Relaxed structures: F-43m GaSb(110) on Immm LiC(011)

3 cells of GaSb(110) on 6 of LiC(011), with [1-1-2] along [01-1]; the film is strained by +1.5% and −4.0% in the plane and +1.2% along its normal. The learned potential PET-MAD placed the film on the substrate, for up to three pairs of terminations. DFT then relaxed up to 6 Å on each side of the interface, with the rest of the substrate held and the rest of the film rigid, and the same atoms of each slab alone.

The interface (72 C, 33 Ga, 72 Li and 33 Sb atoms), relaxed in r2SCAN+rVV10:
210
Lattice="0 7.1802 0 -10.7454 0 0 0 0 57.6" pbc="T T F"
Li -7.164 1.251 6.548
Li -3.582 1.251 6.548
Li -0.001 1.251 6.548
Li -8.955 4.841 6.548
Li -5.373 4.841 6.548
Li -1.792 4.841 6.548
C -7.165 3.341 6.928
C -3.583 3.341 6.928
C -0.001 3.341 6.928
C -8.956 6.931 6.928
C -5.374 6.931 6.928
C -1.792 6.931 6.928
C -8.954 0.633 7.811
C -5.372 0.633 7.811
C -1.79 0.633 7.811
C -7.163 4.223 7.811
C -3.581 4.223 7.811
C 0.001 4.223 7.811
Li -8.951 2.765 8.29
Li -5.369 2.765 8.29
Li -1.788 2.765 8.29
Li -10.742 6.355 8.29
Li -7.16 6.355 8.29
Li -3.579 6.355 8.29
Li -8.956 0.87 10.002
Li -5.374 0.87 10.002
Li -1.793 0.87 10.002
Li -7.165 4.46 10.002
Li -3.583 4.46 10.002
Li -0.002 4.46 10.002
C -8.958 3.019 10.481
C -5.377 3.019 10.481
C -1.795 3.019 10.481
C -7.167 6.609 10.481
C -3.586 6.609 10.481
C -0.004 6.609 10.481
C -7.164 0.268 11.405
C -3.582 0.268 11.405
C 0 0.268 11.405
C -8.954 3.858 11.405
C -5.373 3.858 11.405
C -1.791 3.858 11.405
Li -7.164 2.406 11.872
Li -3.582 2.406 11.872
Li 0 2.406 11.872
Li -8.954 5.997 11.872
Li -5.373 5.997 11.872
Li -1.791 5.997 11.872
Li -7.164 0.515 13.58
Li -3.582 0.515 13.58
Li 0 0.515 13.58
Li -8.954 4.105 13.58
Li -5.373 4.105 13.58
Li -1.791 4.105 13.58
C -7.164 2.654 14.047
C -3.582 2.654 14.047
C 0 2.654 14.047
C -8.954 6.244 14.047
C -5.373 6.244 14.047
C -1.791 6.244 14.047
C -7.164 3.493 14.976
C -3.582 3.493 14.976
C 0 3.493 14.976
C -8.954 7.083 14.976
C -5.373 7.083 14.976
C -1.791 7.083 14.976
Li -8.954 2.041 15.443
Li -5.373 2.041 15.443
Li -1.791 2.041 15.443
Li -7.164 5.631 15.443
Li -3.582 5.631 15.443
Li 0 5.631 15.443
Li -8.954 0.149 17.151
Li -5.373 0.149 17.151
Li -1.791 0.149 17.151
Li -7.164 3.74 17.151
Li -3.582 3.74 17.151
Li 0 3.74 17.151
C -8.954 2.288 17.618
C -5.373 2.288 17.618
C -1.791 2.288 17.618
C -7.164 5.878 17.618
C -3.582 5.878 17.618
C 0 5.878 17.618
C -8.954 3.127 18.548
C -5.373 3.127 18.548
C -1.791 3.127 18.548
C -7.164 6.718 18.548
C -3.582 6.718 18.548
C 0 6.718 18.548
Li -7.164 1.676 19.015
Li -3.582 1.676 19.015
Li 0 1.676 19.015
Li -8.954 5.266 19.015
Li -5.373 5.266 19.015
Li -1.791 5.266 19.015
Li -8.954 3.374 20.723
Li -5.373 3.374 20.723
Li -1.791 3.374 20.723
Li -7.164 6.965 20.723
Li -3.582 6.965 20.723
Li 0 6.965 20.723
C -7.164 1.923 21.19
C -3.582 1.923 21.19
C 0 1.923 21.19
C -8.954 5.513 21.19
C -5.373 5.513 21.19
C -1.791 5.513 21.19
C -7.157 2.773 22.105
C -3.578 2.765 22.119
C -0.011 2.763 22.113
C -5.328 6.318 22.146
C -1.837 6.319 22.144
C -8.953 6.375 22.095
Li -3.583 4.899 22.428
Li -8.952 1.326 22.59
Li -5.381 1.292 22.619
Li -1.786 1.29 22.621
Li -10.733 4.884 22.587
Li -7.177 4.907 22.587
Li -0.007 2.975 24.292
Li -7.182 3.054 24.283
Li -8.936 6.647 24.27
Li -1.832 6.561 24.341
Li -3.569 2.925 24.366
Li -5.324 6.549 24.359
C -0.049 5.039 24.725
C -7.145 5.164 24.729
C -5.314 1.48 24.792
C -1.844 1.472 24.801
C -8.945 1.571 24.754
C -10.74 6.076 25.419
C -5.407 2.491 25.522
C -1.761 2.428 25.604
C -8.966 2.486 25.608
C -7.156 6.09 25.57
C -3.585 5.659 25.684
Li -7.181 0.963 26.038
Li -8.938 4.564 26.048
Li -10.699 0.876 26.116
Li -3.584 0.879 26.086
Li -1.608 4.415 26.277
Li -5.575 4.456 26.345
C -3.439 5.752 26.925
Sb -0.253 6.468 28.696
Sb -3.813 1.678 28.788
Sb -7.375 3.97 28.752
Ga -2.958 6.335 28.811
Ga -9.929 4.184 29.365
Ga -6.326 1.711 29.479
Sb -3.845 5.077 31.004
Ga -10.196 0.137 31.075
Ga -2.987 2.613 31.09
Sb -0.323 2.622 31.128
Ga -6.489 4.944 31.072
Sb -7.529 0.169 31.179
Ga -6.544 1.398 33.312
Sb -3.889 1.455 33.282
Ga -10.117 3.799 33.305
Sb -7.457 3.838 33.273
Ga -2.995 6.184 33.254
Sb -0.335 6.226 33.299
Ga -10.13 0.197 35.471
Sb -7.473 0.238 35.471
Ga -2.966 2.591 35.471
Sb -0.309 2.631 35.471
Ga -6.548 4.984 35.471
Sb -3.891 5.025 35.471
Ga -6.548 1.394 37.656
Sb -3.891 1.435 37.656
Ga -10.13 3.787 37.656
Sb -7.473 3.828 37.656
Ga -2.966 6.181 37.656
Sb -0.309 6.221 37.656
Ga -10.13 0.197 39.841
Sb -7.473 0.238 39.842
Ga -2.966 2.591 39.841
Sb -0.309 2.631 39.842
Ga -6.548 4.984 39.841
Sb -3.891 5.025 39.842
Ga -6.548 1.394 42.026
Sb -3.891 1.435 42.027
Ga -10.13 3.787 42.026
Sb -7.473 3.828 42.027
Ga -2.966 6.181 42.026
Sb -0.309 6.221 42.027
Ga -10.13 0.197 44.212
Sb -7.473 0.238 44.212
Ga -2.966 2.591 44.212
Sb -0.309 2.631 44.212
Ga -6.548 4.984 44.212
Sb -3.891 5.025 44.212
Ga -6.527 1.399 46.377
Sb -3.867 1.449 46.418
Ga -10.109 3.792 46.377
Sb -7.449 3.842 46.418
Ga -2.946 6.186 46.377
Sb -0.286 6.236 46.418
Sb -7.469 0.228 48.541
Sb -0.305 2.621 48.541
Sb -3.887 5.014 48.541
Ga -10.135 0.171 48.678
Ga -2.971 2.564 48.678
Ga -6.553 4.958 48.678
Ga -6.29 1.785 50.27
Ga -9.871 4.179 50.27
Ga -2.708 6.572 50.27
Sb -3.78 1.64 51.049
Sb -7.362 4.033 51.049
Sb -0.198 6.427 51.049

The strained slab of F-43m GaSb(110) alone (33 Ga and 33 Sb atoms), relaxed in r2SCAN+rVV10:
66
Lattice="0 7.1802 0 -10.7454 0 0 0 0 35.84" pbc="T T F"
Sb -3.799 1.669 6.714
Sb -7.38 4.062 6.714
Sb -0.217 6.456 6.714
Ga -6.317 1.807 7.481
Ga -9.899 4.201 7.48
Ga -2.736 6.594 7.48
Ga -10.149 0.185 9.091
Ga -2.985 2.578 9.091
Ga -6.567 4.971 9.09
Sb -7.486 0.245 9.22
Sb -0.323 2.639 9.22
Sb -3.905 5.032 9.22
Sb -3.883 1.472 11.339
Sb -7.465 3.866 11.339
Sb -0.301 6.259 11.339
Ga -6.543 1.423 11.391
Ga -10.125 3.817 11.391
Ga -2.961 6.21 11.391
Ga -10.139 0.218 13.55
Sb -7.482 0.259 13.551
Ga -2.976 2.612 13.55
Sb -0.318 2.653 13.551
Ga -6.557 5.005 13.55
Sb -3.9 5.046 13.551
Ga -6.557 1.415 15.735
Sb -3.9 1.456 15.736
Ga -10.139 3.809 15.735
Sb -7.482 3.849 15.736
Ga -2.976 6.202 15.735
Sb -0.318 6.243 15.736
Ga -10.139 0.218 17.92
Sb -7.482 0.259 17.921
Ga -2.976 2.612 17.92
Sb -0.318 2.653 17.921
Ga -6.557 5.005 17.92
Sb -3.9 5.046 17.921
Ga -6.557 1.415 20.106
Sb -3.9 1.456 20.106
Ga -10.139 3.809 20.106
Sb -7.482 3.849 20.106
Ga -2.976 6.202 20.106
Sb -0.318 6.243 20.106
Ga -10.139 0.218 22.291
Sb -7.482 0.259 22.291
Ga -2.976 2.612 22.291
Sb -0.318 2.653 22.291
Ga -6.557 5.005 22.291
Sb -3.9 5.046 22.291
Ga -6.537 1.42 24.456
Sb -3.877 1.47 24.497
Ga -10.118 3.814 24.456
Sb -7.459 3.864 24.497
Ga -2.955 6.207 24.456
Sb -0.295 6.257 24.497
Sb -7.479 0.249 26.62
Sb -0.315 2.642 26.62
Sb -3.897 5.036 26.62
Ga -10.144 0.192 26.757
Ga -2.981 2.586 26.757
Ga -6.562 4.979 26.757
Ga -6.299 1.807 28.349
Ga -9.881 4.2 28.349
Ga -2.717 6.593 28.349
Sb -3.789 1.661 29.129
Sb -7.371 4.054 29.129
Sb -0.207 6.448 29.129
